Relaxed structures: Pm-3m CsCl(110) on R-3c Al2O3(0001)

4 cells of CsCl(110) on 5 of Al2O3(0001), with [001] along [10-10]; the film is strained by +2.6% and +0.5% in the plane and −1.0% along its normal. The learned potential PET-MAD placed the film on the substrate, for up to three pairs of terminations. DFT then relaxed up to 6 Å on each side of the interface, with the rest of the substrate held and the rest of the film rigid, and the same atoms of each slab alone.

The interface (80 Al, 28 Cl, 28 Cs and 120 O atoms), relaxed in r2SCAN+rVV10:
256
Lattice="0 8.2256 0 -11.8726 -4.1128 0 0 0 50.4" pbc="T T F"
Al -7.123 -1.37 7.493
Al -9.498 2.742 7.493
Al -4.748 2.742 7.493
Al 0.001 2.742 7.493
Al -2.374 6.855 7.493
O -11.069 -2.845 7.686
O -8.802 -1.332 7.685
O -4.053 -1.332 7.685
O -10.998 0.062 7.686
O -6.249 0.062 7.686
O -1.5 0.062 7.686
O -8.694 1.268 7.686
O -3.945 1.268 7.686
O -11.176 2.781 7.685
O -6.427 2.781 7.685
O -1.678 2.781 7.685
O -8.623 4.175 7.686
O -3.874 4.175 7.686
O -6.32 5.381 7.686
O -1.571 5.381 7.686
Al -9.498 -2.743 8.569
Al -7.123 1.37 8.569
Al -2.374 1.37 8.569
Al -4.749 5.483 8.569
Al 0 5.483 8.569
Al -9.498 0 8.832
Al -4.749 0 8.832
Al 0 0 8.832
Al -7.123 4.112 8.832
Al -2.374 4.112 8.832
O -8.02 -2.742 9.834
O -10.239 -1.463 9.832
O -5.489 -1.463 9.832
O -7.861 0.089 9.833
O -3.112 0.089 9.833
O -10.395 1.371 9.834
O -5.646 1.371 9.834
O -0.896 1.371 9.834
O -7.864 2.649 9.832
O -3.115 2.649 9.832
O -10.235 4.202 9.833
O -5.486 4.202 9.833
O -0.737 4.202 9.833
O -3.271 5.484 9.834
O -0.74 6.762 9.832
Al -7.123 -1.372 10.707
Al -9.498 2.741 10.707
Al -4.749 2.741 10.707
Al 0 2.741 10.707
Al -2.374 6.854 10.707
Al -9.498 -2.742 11.164
Al -7.124 1.371 11.164
Al -2.375 1.371 11.164
Al -4.749 5.484 11.164
Al 0 5.484 11.164
O -11.145 -2.631 12.01
O -8.578 -1.371 12.01
O -11.145 -0.111 12.01
O -6.396 -0.111 12.01
O -1.647 -0.111 12.01
O -8.771 1.482 12.01
O -4.022 1.482 12.01
O -10.953 2.742 12.01
O -6.203 2.742 12.01
O -1.454 2.742 12.01
O -8.771 4.001 12.01
O -4.022 4.001 12.01
O -6.396 5.595 12.01
O -1.647 5.595 12.01
O -3.829 6.855 12.01
Al -9.498 0 12.848
Al -4.749 0 12.848
Al 0 0 12.848
Al -7.124 4.113 12.848
Al -2.374 4.113 12.848
Al -7.124 -1.371 13.33
Al -9.498 2.742 13.33
Al -4.749 2.742 13.33
Al 0 2.742 13.33
Al -2.374 6.855 13.33
O -10.225 -1.259 14.169
O -5.476 -1.259 14.169
O -8.044 0 14.169
O -3.295 0 14.169
O -10.225 1.26 14.169
O -5.476 1.26 14.169
O -0.727 1.259 14.169
O -7.851 2.853 14.169
O -3.102 2.853 14.169
O -10.418 4.113 14.169
O -5.669 4.113 14.169
O -0.92 4.113 14.169
O -7.851 5.372 14.169
O -3.102 5.372 14.169
O -0.727 6.966 14.169
Al -9.498 -2.742 15.007
Al -7.124 1.371 15.007
Al -2.374 1.371 15.007
Al -4.749 5.484 15.007
Al 0 5.484 15.007
Al -9.498 0 15.489
Al -4.749 0 15.489
Al 0 0 15.489
Al -7.124 4.113 15.489
Al -2.374 4.113 15.489
O -10.953 -2.742 16.327
O -8.771 -1.482 16.327
O -11.145 0.111 16.327
O -6.396 0.111 16.327
O -1.647 0.111 16.327
O -8.578 1.371 16.327
O -3.829 1.371 16.327
O -11.145 2.631 16.327
O -6.396 2.63 16.327
O -1.647 2.631 16.327
O -8.771 4.224 16.327
O -4.022 4.224 16.327
O -6.203 5.484 16.327
O -1.454 5.484 16.327
O -4.022 6.743 16.327
Al -7.124 -1.371 17.165
Al -9.498 2.742 17.165
Al -4.749 2.742 17.165
Al 0 2.742 17.165
Al -2.374 6.855 17.165
Al -9.498 -2.742 17.648
Al -7.124 1.371 17.648
Al -2.374 1.371 17.648
Al -4.749 5.484 17.648
Al 0 5.484 17.648
O -7.851 -2.631 18.486
O -10.418 -1.371 18.486
O -5.669 -1.371 18.486
O -7.851 -0.111 18.486
O -3.102 -0.111 18.486
O -10.225 1.482 18.486
O -5.476 1.482 18.486
O -0.727 1.482 18.486
O -8.044 2.742 18.486
O -3.295 2.742 18.486
O -10.225 4.001 18.486
O -5.476 4.001 18.486
O -0.727 4.001 18.486
O -3.102 5.595 18.486
O -0.92 6.855 18.486
Al -9.515 -0.025 19.347
Al -4.761 0.023 19.338
Al -7.091 4.115 19.349
Al -11.859 -4.086 19.378
Al -2.397 4.091 19.351
Al -9.486 2.739 19.693
Al -2.367 6.854 19.683
Al -7.121 -1.368 19.826
Al -4.758 2.738 19.829
Al -0.01 2.752 19.837
O -6.198 0.013 20.634
O -3.999 1.27 20.646
O -6.408 2.839 20.649
O -3.841 4.113 20.65
O -6.402 5.364 20.64
O -11.162 -2.848 20.668
O -8.782 -1.26 20.657
O -3.904 -1.302 20.703
O -1.497 -0.052 20.71
O -10.971 0.009 20.662
O -8.773 1.354 20.732
O -11.025 2.818 20.739
O -1.669 2.852 20.677
O -8.666 4.063 20.741
O -1.65 5.471 20.727
Al -9.505 -2.698 21.727
Al -7.085 1.372 21.722
Al -2.411 1.416 21.728
Al -4.769 5.446 21.691
Al -11.864 1.327 21.772
Al -4.756 0.028 21.941
Al -9.487 -0.032 21.971
Al -0.003 0.047 22.04
Al -7.108 4.125 21.976
Al -2.415 4.066 21.984
Al -2.379 6.836 22.241
Al -9.509 2.748 22.262
O -5.44 -1.414 22.708
O -7.962 -2.744 22.82
O -7.894 0.052 22.814
O -3.156 0.076 22.766
O -10.336 1.316 22.813
O -5.608 1.321 22.812
O -0.885 1.373 22.848
O -7.856 2.707 22.814
O -10.272 4.213 22.818
O -5.546 4.202 22.808
O -0.827 4.175 22.836
O -3.242 5.435 22.785
O -0.734 6.817 22.778
O -10.224 -1.405 22.852
O -3.158 2.704 22.907
Al -7.027 -1.366 23.319
Al -11.87 -1.349 23.368
Al -4.841 2.748 23.38
Cl -6.553 -1.34 25.53
Cs -2.544 0.628 25.523
Cs -8.996 0.976 25.506
Cs -9.107 4.716 25.511
Cl -11.783 -1.296 25.618
Cl -5.248 2.768 25.591
Cs -2.581 5 25.566
Cl -11.76 2.801 26.115
Cl -8.851 -1.296 28.522
Cs -5.84 0.741 28.509
Cl -2.821 2.813 28.519
Cs -5.846 4.868 28.501
Cl -2.988 6.926 28.536
Cl -8.68 2.816 28.554
Cs -11.763 -3.342 28.658
Cs -11.751 0.733 28.656
Cl -11.768 -1.302 31.408
Cl -5.831 -1.302 31.408
Cs -8.8 0.754 31.408
Cs -2.863 0.754 31.408
Cl -11.768 2.811 31.408
Cl -5.831 2.811 31.408
Cs -8.8 4.867 31.408
Cs -2.863 4.867 31.408
Cs -11.768 -3.358 34.272
Cl -8.8 -1.302 34.272
Cs -11.768 0.755 34.272
Cs -5.831 0.754 34.272
Cl -8.8 2.811 34.272
Cl -2.863 2.811 34.272
Cs -5.831 4.867 34.272
Cl -2.863 6.924 34.272
Cl -11.768 -1.302 37.136
Cl -5.831 -1.302 37.136
Cs -8.8 0.754 37.136
Cs -2.863 0.754 37.136
Cl -11.768 2.811 37.136
Cl -5.831 2.811 37.136
Cs -8.8 4.867 37.136
Cs -2.863 4.867 37.136
Cs -11.759 -3.354 40.017
Cl -8.802 -1.304 40.036
Cs -11.759 0.758 40.017
Cs -5.823 0.758 40.017
Cl -8.802 2.809 40.036
Cl -2.865 2.809 40.036
Cs -5.823 4.871 40.017
Cl -2.865 6.922 40.036
Cl -11.778 -1.303 42.851
Cl -5.842 -1.303 42.851
Cs -8.803 0.755 42.871
Cs -2.867 0.755 42.871
Cl -11.778 2.81 42.851
Cl -5.842 2.81 42.851
Cs -8.803 4.867 42.871
Cs -2.867 4.867 42.871

The strained slab of Pm-3m CsCl(110) alone (28 Cl and 28 Cs atoms), relaxed in r2SCAN+rVV10:
56
Lattice="0 8.2256 0 -11.8726 -4.1128 0 0 0 30.24" pbc="T T F"
Cl -11.778 -1.298 6.533
Cl -5.827 -1.292 6.532
Cs -8.794 0.764 6.519
Cs -2.859 0.764 6.519
Cl -11.778 2.816 6.535
Cl -5.852 2.82 6.532
Cs -8.807 4.872 6.522
Cs -2.865 4.875 6.519
Cs -11.765 -3.35 9.37
Cl -8.791 -1.297 9.352
Cs -11.763 0.75 9.365
Cs -5.825 0.757 9.366
Cl -8.802 2.815 9.359
Cl -2.87 2.815 9.354
Cs -5.827 4.871 9.364
Cl -2.859 6.927 9.358
Cl -11.762 -1.298 12.258
Cl -5.826 -1.298 12.258
Cs -8.794 0.759 12.258
Cs -2.857 0.759 12.258
Cl -11.762 2.815 12.258
Cl -5.826 2.815 12.258
Cs -8.794 4.872 12.258
Cs -2.857 4.872 12.258
Cs -11.762 -3.354 15.122
Cl -8.794 -1.298 15.122
Cs -11.762 0.759 15.122
Cs -5.826 0.759 15.122
Cl -8.794 2.815 15.122
Cl -2.857 2.815 15.122
Cs -5.826 4.872 15.122
Cl -2.857 6.928 15.122
Cl -11.762 -1.298 17.987
Cl -5.826 -1.298 17.987
Cs -8.794 0.759 17.987
Cs -2.857 0.759 17.987
Cl -11.762 2.815 17.987
Cl -5.826 2.815 17.987
Cs -8.794 4.872 17.987
Cs -2.857 4.872 17.987
Cs -11.753 -3.35 20.867
Cl -8.796 -1.3 20.886
Cs -11.753 0.763 20.867
Cs -5.817 0.763 20.867
Cl -8.796 2.813 20.886
Cl -2.859 2.813 20.886
Cs -5.817 4.876 20.867
Cl -2.859 6.926 20.886
Cl -11.772 -1.299 23.702
Cl -5.836 -1.299 23.702
Cs -8.797 0.759 23.721
Cs -2.861 0.759 23.721
Cl -11.772 2.814 23.702
Cl -5.836 2.814 23.702
Cs -8.797 4.872 23.721
Cs -2.861 4.872 23.721
